Relaxed surfaces of In3GaSb4 (I-42m)

Miller indices refer to the conventional cell with roughly a = 6.5 Å, c = 13.0 Å. A slab's termination, or an adsorbate's site, needn't be the most stable one. Unless it was free, the lattice is the bulk crystal's, which may come from another functional.

A (102) slab with N added as an adsorbate (4 Ga, 12 In, 1 N and 16 Sb atoms, net moment 1 μB), relaxed in RPBE with the first 16 atoms held:
33
Lattice="6.6103 0 0 0 18.6848 0 0 0 21.5297" pbc="T T F"
Sb 4.988 9.349 5.64
Sb 4.94 14.161 5.707
Sb 4.855 18.543 5.703
Sb 5.147 4.649 5.813
In 3.637 11.727 6.546
In 3.62 2.321 6.583
In 3.621 6.981 6.586
Ga 3.61 16.331 6.632
In 6.445 18.673 8.137
Ga 6.426 4.665 8.223
In 6.419 9.331 8.172
In 6.439 14.019 8.203
Sb 1.416 2.422 8.42
Sb 1.416 6.903 8.443
Sb 1.574 16.353 8.397
Sb 1.544 11.665 8.51
Sb 4.852 4.702 10.508
Sb 4.734 9.471 10.571
Sb 4.716 13.92 10.597
Sb 4.794 18.62 10.58
In 3.135 7.054 10.829
Ga 3.123 11.693 10.797
In 3.112 2.341 10.909
In 3.074 16.305 10.9
In 0.332 9.465 12.407
In 0.297 13.974 12.43
In 0.292 4.954 12.49
Ga 0.003 18.382 12.542
Sb 1.87 11.728 13.225
Sb 1.765 7.197 13.402
Sb 1.537 16.365 13.373
N 0.113 1.299 13.469
Sb 1.648 2.563 13.487

A (102) slab with N added as an adsorbate (4 Ga, 12 In, 1 N and 16 Sb atoms, net moment 1 μB), relaxed in RPBE with the first 16 atoms held:
33
Lattice="6.6103 0 0 0 18.6848 0 0 0 21.5297" pbc="T T F"
Sb 4.988 9.349 5.64
Sb 4.94 14.161 5.707
Sb 4.855 18.543 5.703
Sb 5.147 4.649 5.813
In 3.637 11.727 6.546
In 3.62 2.321 6.583
In 3.621 6.981 6.586
Ga 3.61 16.331 6.632
In 6.445 18.673 8.137
Ga 6.426 4.665 8.223
In 6.419 9.331 8.172
In 6.439 14.019 8.203
Sb 1.416 2.422 8.42
Sb 1.416 6.903 8.443
Sb 1.574 16.353 8.397
Sb 1.544 11.665 8.51
Sb 4.817 4.652 10.61
Sb 4.706 9.429 10.575
Sb 4.768 13.885 10.604
Sb 4.982 18.637 10.658
In 3.112 2.201 10.819
Ga 3.13 11.671 10.799
In 3.08 6.999 10.88
In 3.235 16.318 10.85
Ga 0.626 18.602 12.183
N 1.638 1.537 12.291
In 0.305 9.503 12.411
In 0.358 14.079 12.433
In 0.141 4.898 12.775
Sb 1.862 11.769 13.219
Sb 1.713 16.453 13.318
Sb 1.679 7.212 13.424
Sb 0.957 2.406 14.026

A (102) slab with N added as an adsorbate (4 Ga, 12 In, 1 N and 16 Sb atoms, net moment 1 μB), relaxed in RPBE with the first 16 atoms held:
33
Lattice="6.6103 0 0 0 18.6848 0 0 0 21.5297" pbc="T T F"
Sb 4.988 9.349 5.64
Sb 4.94 14.161 5.707
Sb 4.855 18.543 5.703
Sb 5.147 4.649 5.813
In 3.637 11.727 6.546
In 3.62 2.321 6.583
In 3.621 6.981 6.586
Ga 3.61 16.331 6.632
In 6.445 18.673 8.137
Ga 6.426 4.665 8.223
In 6.419 9.331 8.172
In 6.439 14.019 8.203
Sb 1.416 2.422 8.42
Sb 1.416 6.903 8.443
Sb 1.574 16.353 8.397
Sb 1.544 11.665 8.51
Sb 4.918 4.68 10.514
Sb 4.766 9.458 10.586
Sb 4.708 13.907 10.596
Sb 4.846 18.649 10.715
In 3.123 2.37 10.832
In 3.198 7.031 10.817
Ga 3.129 11.667 10.801
In 3.096 16.328 10.916
In 0.569 4.796 12.275
N 1.773 3.007 12.378
In 0.364 9.327 12.436
In 0.297 13.882 12.423
Ga 0.112 18.434 12.691
Sb 1.87 11.634 13.224
Sb 1.839 7.056 13.399
Sb 1.532 16.272 13.376
Sb 0.924 2.024 13.953

A (102) slab with N added as an adsorbate (4 Ga, 12 In, 1 N and 16 Sb atoms, net moment 1 μB), relaxed in RPBE with the first 16 atoms held:
33
Lattice="6.6103 0 0 0 18.6848 0 0 0 21.5297" pbc="T T F"
Sb 4.988 9.349 5.64
Sb 4.94 14.161 5.707
Sb 4.855 18.543 5.703
Sb 5.147 4.649 5.813
In 3.637 11.727 6.546
In 3.62 2.321 6.583
In 3.621 6.981 6.586
Ga 3.61 16.331 6.632
In 6.445 18.673 8.137
Ga 6.426 4.665 8.223
In 6.419 9.331 8.172
In 6.439 14.019 8.203
Sb 1.416 2.422 8.42
Sb 1.416 6.903 8.443
Sb 1.574 16.353 8.397
Sb 1.544 11.665 8.51
Sb 4.83 4.729 10.511
Sb 4.872 9.629 10.631
Sb 4.878 18.582 10.638
Sb 4.879 13.725 10.654
In 3.16 2.298 10.826
In 3.095 7.108 10.873
In 3.112 16.235 10.918
Ga 2.512 11.676 11.059
N 4.423 11.676 11.133
Ga 0.311 0.002 12.396
In 0.331 4.596 12.45
In 0.29 9.241 12.631
In 0.277 14.127 12.652
Sb 1.624 2.176 13.31
Sb 1.611 16.551 13.421
Sb 1.736 6.898 13.466
Sb 1.582 11.688 13.553

A (102) slab with N added as an adsorbate (4 Ga, 12 In, 1 N and 16 Sb atoms), relaxed in RPBE with the first 16 atoms held:
33
Lattice="6.6103 0 0 0 18.6848 0 0 0 21.5297" pbc="T T F"
Sb 4.988 9.349 5.64
Sb 4.94 14.161 5.707
Sb 4.855 18.543 5.703
Sb 5.147 4.649 5.813
In 3.637 11.727 6.546
In 3.62 2.321 6.583
In 3.621 6.981 6.586
Ga 3.61 16.331 6.632
In 6.445 18.673 8.137
Ga 6.426 4.665 8.223
In 6.419 9.331 8.172
In 6.439 14.019 8.203
Sb 1.416 2.422 8.42
Sb 1.416 6.903 8.443
Sb 1.574 16.353 8.397
Sb 1.544 11.665 8.51
Sb 4.856 4.712 10.512
Sb 4.578 9.453 10.557
Sb 4.772 13.628 10.605
Sb 4.972 18.665 10.682
In 3.2 2.321 10.801
In 3.076 7.011 10.855
Ga 2.857 11.626 10.898
In 3.241 16.243 10.97
N 6.146 13.505 12.185
Ga 0.464 0.293 12.409
In 0.14 9.451 12.419
In 0.35 4.815 12.458
Sb 0.971 12.18 12.919
In 5.885 15.453 13.135
Sb 1.727 2.451 13.325
Sb 1.642 7.191 13.394
Sb 1.836 16.889 13.453

A (102) slab (4 Ga, 12 In and 16 Sb atoms), relaxed in RPBE with the first 16 atoms held:
32
Lattice="6.6103 0 0 0 18.6848 0 0 0 21.5297" pbc="T T F"
Sb 4.988 9.349 5.64
Sb 4.94 14.161 5.707
Sb 4.855 18.543 5.703
Sb 5.147 4.649 5.813
In 3.637 11.727 6.546
In 3.62 2.321 6.583
In 3.621 6.981 6.586
Ga 3.61 16.331 6.632
In 6.445 18.673 8.137
Ga 6.426 4.665 8.223
In 6.419 9.331 8.172
In 6.439 14.019 8.203
Sb 1.416 2.422 8.42
Sb 1.416 6.903 8.443
Sb 1.574 16.353 8.397
Sb 1.544 11.665 8.51
Sb 4.846 4.668 10.515
Sb 4.724 9.43 10.59
Sb 4.724 13.908 10.609
Sb 4.883 18.654 10.636
In 3.144 2.307 10.816
Ga 3.126 11.669 10.8
In 3.115 7.006 10.855
In 3.137 16.334 10.896
Ga 0.312 -0.001 12.401
In 0.326 9.349 12.446
In 0.332 4.597 12.473
In 0.313 14.01 12.45
Sb 1.847 11.686 13.21
Sb 1.636 2.171 13.316
Sb 1.546 16.466 13.332
Sb 1.676 6.973 13.388

A (110) slab (3 Ga, 9 In and 12 Sb atoms), relaxed in r2SCAN+rVV10 with the first 8 atoms held:
24
Lattice="7.8516 0 0 -2.6033 7.4075 0 0 0 25.793" pbc="T T F"
Sb 6.591 0.893 11.709
In 3.926 0 11.814
In -1.302 3.704 11.814
Sb 1.364 4.597 11.919
In 0 0 14.084
Sb 2.633 1.045 14.084
Ga 2.624 3.704 14.084
Sb 5.136 4.577 14.084
Sb 1.522 4.485 6.922
Sb 6.784 0.756 7.121
In -0.921 3.469 7.802
In 1.67 7.126 7.802
Ga 7.797 0.039 9.476
In 2.561 3.748 9.471
Sb 2.47 0.909 9.564
Sb 5.21 4.776 9.564
Sb 1.314 4.632 16.201
In 3.864 0.038 16.446
Sb 6.55 0.922 16.425
In 6.493 3.749 16.446
In 3 3.437 18.101
Ga -2.237 7.148 18.07
Sb 2.65 0.752 18.922
Sb 5.417 4.658 18.922

A (102) slab (5 Ga, 15 In and 20 Sb atoms), relaxed in r2SCAN+rVV10:
40
Lattice="6.4193 0 0 0 18.1385 0 0 0 23.5946" pbc="T T F"
Sb 4.902 9.074 6.88
Sb 4.879 13.746 6.974
Sb 4.794 17.993 6.986
Sb 5.069 4.505 7.084
In 3.579 11.386 7.744
In 3.559 2.244 7.784
In 3.553 6.774 7.777
Ga 3.55 15.842 7.842
In 6.218 9.068 9.403
In 6.25 18.133 9.426
Sb 1.39 2.35 9.534
Ga 6.254 4.515 9.471
Sb 1.36 6.704 9.525
In 6.25 13.589 9.471
Sb 1.521 15.868 9.496
Sb 1.514 11.313 9.625
Sb 4.792 4.537 11.72
In 3.098 2.254 11.797
In 3.089 6.797 11.757
Sb 4.634 9.162 11.771
Ga 3.06 11.323 11.797
Sb 4.634 13.484 11.824
In 3.089 15.849 11.838
Sb 4.792 18.109 11.874
Sb 1.514 11.333 13.97
Sb 1.39 2.158 14.06
Sb 1.521 6.778 14.099
In 6.25 9.057 14.124
Sb 1.36 15.942 14.069
Ga 6.254 18.131 14.124
In 6.25 4.513 14.169
In 6.218 13.578 14.191
In 3.559 2.263 15.81
Ga 3.55 6.804 15.752
In 3.553 15.872 15.817
In 3.579 11.26 15.851
Sb 5.069 0.002 16.51
Sb 4.794 4.654 16.608
Sb 4.879 8.901 16.621
Sb 4.902 13.572 16.715

A (001) slab (2 Ga, 6 In and 8 Sb atoms), relaxed in r2SCAN+rVV10:
16
Lattice="6.4193 0 0 0 6.4193 0 0 0 27.1531" pbc="T T F"
In 0 3.21 8.533
Sb 1.805 1.22 8.693
Sb 4.614 5.2 8.693
Ga 0 0 10.347
In 3.21 3.21 10.329
Sb 4.917 1.563 11.918
Sb 1.502 4.856 11.918
In 3.21 0 13.514
In 0 3.21 13.639
Sb 1.707 1.646 15.235
Sb 4.712 4.773 15.235
In 0 0 16.824
Ga 3.21 3.21 16.806
Sb 5.014 1.99 18.46
Sb 1.405 4.429 18.46
In 3.21 0 18.62

A (110) slab (5 Ga, 15 In and 20 Sb atoms), relaxed in r2SCAN+rVV10 with the first 16 atoms held:
40
Lattice="7.8516 0 0 -2.6033 7.4075 0 0 0 34.8712" pbc="T T F"
In 0 0 14.084
Sb 2.633 1.045 14.084
Ga 2.624 3.704 14.084
Sb 5.136 4.577 14.084
Sb 1.364 4.597 16.248
In 3.926 0 16.353
In -1.302 3.704 16.353
Sb 6.591 0.893 16.459
Ga 0 0 18.623
Sb 2.512 0.873 18.623
In 2.624 3.704 18.623
Sb 5.258 4.748 18.623
Sb 6.591 0.893 20.787
In 3.926 0 20.893
In -1.302 3.704 20.893
Sb 1.364 4.597 20.998
Sb 1.547 4.467 6.911
Sb 6.81 0.738 7.109
In -0.89 3.448 7.802
In 1.7 7.104 7.802
Ga 7.828 0.017 9.461
In 2.594 3.725 9.456
Sb 2.499 0.889 9.562
Sb 5.238 4.755 9.562
Sb 6.614 0.877 11.689
In -1.292 3.69 11.83
In 1.338 7.403 11.83
Sb 1.38 4.585 11.895
Ga 2.642 3.691 23.129
In -2.579 7.39 23.13
Sb 2.662 1.027 23.204
Sb 5.162 4.556 23.204
Sb 1.345 4.61 25.271
Sb 6.585 0.897 25.492
In 3.902 0.011 25.56
In 6.531 3.723 25.56
In 3.027 3.418 27.176
Ga -2.208 7.127 27.15
Sb 2.67 0.74 28.021
Sb 5.435 4.644 28.021

A (102) slab (8 Ga, 24 In and 32 Sb atoms), relaxed in r2SCAN+rVV10 with the first 18 atoms held:
64
Lattice="6.4193 0 0 0 18.1385 0 0 0 30.3966" pbc="T T F"
Sb 4.889 18.112 11.89
Sb 1.679 11.331 13.972
Sb 1.53 2.157 14.077
In 0 4.517 14.065
In 0 9.051 14.065
In 0 13.586 14.065
Sb 1.53 15.946 14.052
Ga 0 18.121 14.065
Sb 1.679 6.771 14.157
Sb 4.889 18.129 16.239
In 3.21 2.245 16.332
Sb 4.74 4.605 16.32
Ga 3.21 6.779 16.332
Sb 4.74 8.954 16.344
In 3.21 11.314 16.332
In 3.21 15.849 16.332
Sb 4.889 13.569 16.425
Sb 1.679 6.787 18.507
Sb 5.028 9.066 6.873
Sb 4.994 13.742 6.962
Sb 4.927 17.995 6.997
Sb 5.188 4.503 7.075
In 3.682 2.241 7.795
In 3.683 6.771 7.797
In 3.709 11.378 7.751
Ga 3.675 15.844 7.841
In 6.366 9.062 9.383
In 6.387 13.589 9.447
In 6.364 18.137 9.449
Ga 6.388 4.514 9.451
Sb 1.645 15.875 9.495
Sb 1.517 2.347 9.553
Sb 1.501 6.698 9.562
Sb 1.652 11.311 9.642
Sb 4.905 4.538 11.683
Sb 4.779 9.151 11.746
In 3.22 2.261 11.824
In 3.221 6.803 11.81
Ga 3.215 11.307 11.811
Sb 4.756 13.482 11.785
In 3.227 15.843 11.828
In 0.011 4.5 18.572
In 0.017 9.057 18.568
Sb 1.547 11.418 18.611
Ga 0.005 13.593 18.586
In 0.012 18.097 18.586
Sb 1.696 2.223 18.713
Sb 1.569 15.749 18.651
Sb 4.71 0.064 20.834
Sb 4.727 4.415 20.843
Sb 4.861 13.589 20.755
Ga 3.179 2.247 20.945
In 3.155 6.763 20.947
Sb 4.855 9.025 20.902
In 3.178 11.311 20.95
In 3.157 15.838 21.014
In 0.472 4.52 22.602
Ga 0.466 9.056 22.555
In 0.499 13.522 22.646
In 0.474 18.129 22.599
Sb 1.978 2.259 23.322
Sb 1.717 6.905 23.399
Sb 1.784 11.158 23.434
Sb 1.818 15.834 23.523

A (102) slab with H added as an adsorbate (4 Ga, 1 H, 12 In and 16 Sb atoms), relaxed in RPBE with the first 16 atoms held:
33
Lattice="6.6103 0 0 0 18.6848 0 0 0 21.5297" pbc="T T F"
Sb 4.988 9.349 5.64
Sb 4.94 14.161 5.707
Sb 4.855 18.543 5.703
Sb 5.147 4.649 5.813
In 3.637 11.727 6.546
In 3.62 2.321 6.583
In 3.621 6.981 6.586
Ga 3.61 16.331 6.632
In 6.445 18.673 8.137
Ga 6.426 4.665 8.223
In 6.419 9.331 8.172
In 6.439 14.019 8.203
Sb 1.416 2.422 8.42
Sb 1.416 6.903 8.443
Sb 1.574 16.353 8.397
Sb 1.544 11.665 8.51
Sb 4.862 4.624 10.506
Sb 4.726 9.431 10.577
Sb 4.733 13.949 10.603
Sb 5.01 18.662 10.673
In 3.126 2.224 10.833
Ga 3.118 11.698 10.8
In 3.122 6.971 10.852
In 3.13 16.43 10.902
In 0.333 9.353 12.421
In 0.335 14.062 12.445
In 0.359 4.552 12.467
Ga 6.523 0.026 12.958
Sb 1.846 11.695 13.203
Sb 1.662 2.145 13.308
Sb 1.563 16.505 13.304
Sb 1.685 6.973 13.368
H 5.484 0.041 14.16

A (102) slab with H added as an adsorbate (4 Ga, 1 H, 12 In and 16 Sb atoms), relaxed in RPBE with the first 16 atoms held:
33
Lattice="6.6103 0 0 0 18.6848 0 0 0 21.5297" pbc="T T F"
Sb 4.988 9.349 5.64
Sb 4.94 14.161 5.707
Sb 4.855 18.543 5.703
Sb 5.147 4.649 5.813
In 3.637 11.727 6.546
In 3.62 2.321 6.583
In 3.621 6.981 6.586
Ga 3.61 16.331 6.632
In 6.445 18.673 8.137
Ga 6.426 4.665 8.223
In 6.419 9.331 8.172
In 6.439 14.019 8.203
Sb 1.416 2.422 8.42
Sb 1.416 6.903 8.443
Sb 1.574 16.353 8.397
Sb 1.544 11.665 8.51
Sb 4.852 4.687 10.524
Sb 4.861 0.037 10.639
Sb 4.737 9.415 10.605
Sb 4.704 13.874 10.621
In 3.103 2.367 10.824
Ga 3.101 11.629 10.802
In 3.21 16.345 10.81
In 3.107 7.008 10.857
Ga 0.213 0.293 12.432
In 0.302 4.652 12.515
In 0.314 9.293 12.48
In 0.165 13.677 12.573
Sb 1.182 16.451 12.935
Sb 1.919 11.574 13.295
Sb 1.677 2.274 13.414
Sb 1.713 6.969 13.429
H 2.23 16.548 14.304

A (102) slab with H added as an adsorbate (4 Ga, 1 H, 12 In and 16 Sb atoms), relaxed in RPBE with the first 16 atoms held:
33
Lattice="6.6103 0 0 0 18.6848 0 0 0 21.5297" pbc="T T F"
Sb 4.988 9.349 5.64
Sb 4.94 14.161 5.707
Sb 4.855 18.543 5.703
Sb 5.147 4.649 5.813
In 3.637 11.727 6.546
In 3.62 2.321 6.583
In 3.621 6.981 6.586
Ga 3.61 16.331 6.632
In 6.445 18.673 8.137
Ga 6.426 4.665 8.223
In 6.419 9.331 8.172
In 6.439 14.019 8.203
Sb 1.416 2.422 8.42
Sb 1.416 6.903 8.443
Sb 1.574 16.353 8.397
Sb 1.544 11.665 8.51
Sb 4.84 4.636 10.51
Sb 4.756 9.48 10.646
Sb 4.726 13.888 10.611
Sb 4.901 18.646 10.638
In 3.141 2.277 10.798
In 3.181 7.041 10.81
Ga 3.08 11.632 10.79
In 3.158 16.324 10.887
H 0.222 7.429 11.834
In 0.314 4.367 12.444
In 0.335 14.092 12.422
Ga 0.323 18.653 12.404
Sb 1.335 6.997 13.11
In 6.471 9.832 13.078
Sb 1.971 11.888 13.254
Sb 1.589 16.492 13.337
Sb 1.703 2.08 13.351

A (102) slab with H added as an adsorbate (4 Ga, 1 H, 12 In and 16 Sb atoms, net moment 1 μB), relaxed in RPBE with the first 16 atoms held:
33
Lattice="6.6103 0 0 0 18.6848 0 0 0 21.5297" pbc="T T F"
Sb 4.988 9.349 5.64
Sb 4.94 14.161 5.707
Sb 4.855 18.543 5.703
Sb 5.147 4.649 5.813
In 3.637 11.727 6.546
In 3.62 2.321 6.583
In 3.621 6.981 6.586
Ga 3.61 16.331 6.632
In 6.445 18.673 8.137
Ga 6.426 4.665 8.223
In 6.419 9.331 8.172
In 6.439 14.019 8.203
Sb 1.416 2.422 8.42
Sb 1.416 6.903 8.443
Sb 1.574 16.353 8.397
Sb 1.544 11.665 8.51
Sb 4.866 4.674 10.518
Sb 4.718 9.447 10.598
Sb 4.725 13.878 10.614
Sb 4.897 18.644 10.628
In 3.168 2.301 10.798
In 3.121 7.023 10.843
Ga 3.072 11.625 10.793
In 3.161 16.318 10.881
In 0.367 4.459 12.444
In 0.33 14.077 12.435
Ga 0.332 18.654 12.372
H 0.559 7.89 12.995
In 6.223 10.007 13.098
Sb 1.684 2.093 13.309
Sb 1.932 11.836 13.251
Sb 1.581 16.485 13.327
Sb 1.822 6.732 13.442

A (102) slab with H added as an adsorbate (4 Ga, 1 H, 12 In and 16 Sb atoms, net moment 0.9 μB), relaxed in RPBE with the first 16 atoms held:
33
Lattice="6.6103 0 0 0 18.6848 0 0 0 21.5297" pbc="T T F"
Sb 4.988 9.349 5.64
Sb 4.94 14.161 5.707
Sb 4.855 18.543 5.703
Sb 5.147 4.649 5.813
In 3.637 11.727 6.546
In 3.62 2.321 6.583
In 3.621 6.981 6.586
Ga 3.61 16.331 6.632
In 6.445 18.673 8.137
Ga 6.426 4.665 8.223
In 6.419 9.331 8.172
In 6.439 14.019 8.203
Sb 1.416 2.422 8.42
Sb 1.416 6.903 8.443
Sb 1.574 16.353 8.397
Sb 1.544 11.665 8.51
Sb 4.878 4.587 10.523
Sb 4.673 14 10.599
Sb 4.88 18.657 10.637
Sb 5.01 8.97 10.687
In 3.124 2.271 10.832
H 4.013 10.551 10.845
In 3.062 6.803 10.879
Ga 2.898 11.952 10.898
In 3.092 16.396 10.918
Ga 0.283 18.674 12.425
In 0.327 4.549 12.533
In 0.171 14.064 12.532
In 0.517 9.249 12.629
Sb 1.64 2.132 13.355
Sb 1.722 11.771 13.351
Sb 1.518 16.469 13.37
Sb 1.817 6.834 13.506
